Relaxed surfaces of NiMg (P4/mmm)

Miller indices refer to the conventional cell with roughly a = 3.0 Å, c = 3.2 Å. A slab's termination, or an adsorbate's site, needn't be the most stable one. Unless it was free, the lattice is the bulk crystal's, which may come from another functional.

A (101) slab (14 Mg and 14 Ni atoms), relaxed in r2SCAN:
28
Lattice="5.2249 0 0 1.922 4.8586 0 0 0 27.2458" pbc="T T F"
Mg 4.216 4.649 6.84
Mg 1.011 2.47 6.984
Ni 4.915 0.14 7.366
Ni 3.583 2.099 7.366
Ni 2.061 1.251 9.139
Ni 5.489 3.894 9.139
Mg 2.883 3.742 9.294
Mg 4.698 1.424 9.47
Mg 2.895 0.198 11.417
Mg 1.227 2.616 11.406
Ni 0.296 0.151 11.515
Ni 3.817 2.658 11.515
Ni 2.182 1.49 13.61
Mg 4.795 1.49 13.61
Mg 3.143 3.919 13.61
Ni 5.756 3.919 13.61
Ni 0.548 0.322 15.705
Ni 4.069 2.829 15.705
Mg 3.138 0.364 15.814
Mg 1.47 2.782 15.803
Mg 4.891 1.556 17.75
Mg 3.404 4.097 17.926
Ni 2.304 1.729 18.081
Ni 6.023 3.945 18.081
Ni 0.781 0.881 19.854
Ni 4.674 2.84 19.854
Mg 3.353 0.51 20.236
Mg 2.07 3.19 20.38

A (110) slab (7 Mg and 7 Ni atoms), relaxed in r2SCAN:
14
Lattice="3.1689 0 0 0 4.1542 0 0 0 26.7827" pbc="T T F"
Mg 1.584 2.077 6.94
Ni 0 0 7.409
Ni 0 2.077 9.085
Mg 1.584 0 9.306
Mg 1.584 2.077 11.282
Ni 0 0 11.352
Mg 1.584 0 13.391
Ni 0 2.077 13.391
Ni 0 0 15.43
Mg 1.584 2.077 15.501
Mg 1.584 0 17.477
Ni 0 2.077 17.698
Ni 0 0 19.374
Mg 1.584 2.077 19.843

A (211) slab (26 Mg and 26 Ni atoms), relaxed in r2SCAN:
52
Lattice="5.2249 0 0 0.541 8.6251 0 0 0 30.0961" pbc="T T F"
Mg 3.09 8.605 6.99
Ni 5.121 0.02 7.703
Mg 1.089 2.331 8.152
Mg 1.348 6.23 8.174
Ni 3.684 1.796 8.487
Ni 3.988 6.746 8.461
Mg 4.243 4.245 9.219
Ni 2.125 8.568 9.397
Ni 1.696 4.242 9.77
Mg 4.736 8.484 9.914
Ni 5.155 2.147 10.58
Ni 5.482 6.15 10.695
Mg 2.852 6.396 10.739
Mg 2.512 1.986 10.797
Ni 3.499 4.159 11.856
Mg 1.245 8.454 12.006
Mg 0.873 4.046 12.096
Ni 3.804 8.464 12.222
Mg 4.337 1.992 13.143
Ni 1.916 6.199 13.124
Mg 4.524 6.189 13.195
Ni 1.741 1.856 13.318
Mg 2.666 4.037 14.396
Ni 5.393 8.364 14.389
Mg 2.802 8.236 14.526
Ni 5.267 4.027 14.565
Ni 3.261 1.769 15.532
Mg 1.042 6.185 15.57
Mg 0.637 1.759 15.7
Ni 3.676 6.057 15.707
Ni 1.562 3.94 16.778
Mg 4.545 8.232 16.901
Mg 4.191 3.803 16.953
Ni 1.928 8.222 16.972
Ni 5.265 5.957 17.874
Mg 2.43 1.749 18
Mg 2.599 5.966 18.09
Ni 5.029 1.636 18.24
Mg 0.791 3.809 19.299
Mg 0.992 8.024 19.357
Ni 3.587 8.27 19.402
Ni 3.373 3.648 19.516
Mg 4.333 5.937 20.182
Ni 1.607 1.553 20.326
Ni 1.719 5.852 20.699
Mg 4.284 1.55 20.877
Ni 4.844 4 21.609
Ni 5.081 7.674 21.635
Mg 2.214 3.464 21.944
Mg 2.496 8.191 21.922
Ni 3.407 5.776 22.393
Mg 0.754 5.816 23.106

A (212) slab (30 Mg and 30 Ni atoms), relaxed in r2SCAN:
60
Lattice="6.5684 0 0 2.6274 8.2329 0 0 0 29.4896" pbc="T T F"
Mg 5.945 2.958 7.46
Ni 6.312 0.515 7.615
Mg 7.389 6.492 7.697
Ni 4.158 0.908 8.299
Mg 4.597 7.642 8.345
Mg 3.157 3.292 8.497
Ni 5.121 5.165 8.505
Ni 1.14 1.729 9.144
Ni 2.88 5.806 9.24
Mg 7.243 4.239 9.689
Mg 8.513 8.119 9.884
Ni 5.299 2.461 9.984
Ni 6.37 6.642 10.15
Mg 3.232 0.909 10.65
Mg 4.59 4.827 10.852
Ni 4.025 7.377 11.141
Ni 2.546 3.341 11.161
Mg 0.635 1.666 11.698
Mg 1.964 5.835 11.711
Ni 6.629 4.153 12.242
Ni 5.184 0.073 12.287
Mg 4.598 2.548 12.672
Mg 5.91 6.629 12.738
Ni 2.654 0.895 13.208
Ni 3.92 5.024 13.293
Mg 1.986 3.364 13.71
Mg 3.292 7.516 13.713
Ni 6.562 1.755 14.223
Ni 7.894 5.855 14.252
Mg 4.598 0.114 14.745
Mg 5.912 4.23 14.745
Ni 3.929 2.605 15.237
Ni 5.261 6.706 15.267
Mg 1.963 0.945 15.776
Mg 3.269 5.097 15.78
Ni 1.334 3.437 16.196
Ni 2.601 7.565 16.282
Mg 5.913 1.832 16.752
Mg 7.225 5.913 16.817
Ni 4.012 0.155 17.202
Ni 5.195 4.308 17.247
Mg 3.291 2.625 17.778
Mg 4.619 6.795 17.792
Ni 1.23 1.083 18.349
Ni 2.709 5.119 18.329
Mg 7.233 3.634 18.638
Mg 8.592 7.552 18.839
Ni 5.453 1.819 19.339
Ni 6.524 5.999 19.506
Mg 3.31 0.342 19.605
Mg 4.58 4.221 19.801
Ni 2.375 2.655 20.25
Ni 4.115 6.732 20.346
Ni 6.702 3.295 20.985
Mg 2.098 5.168 20.993
Mg 0.657 0.819 21.145
Ni 7.665 7.553 21.19
Mg 4.434 1.968 21.792
Ni 5.511 7.946 21.875
Mg 5.879 5.503 22.029
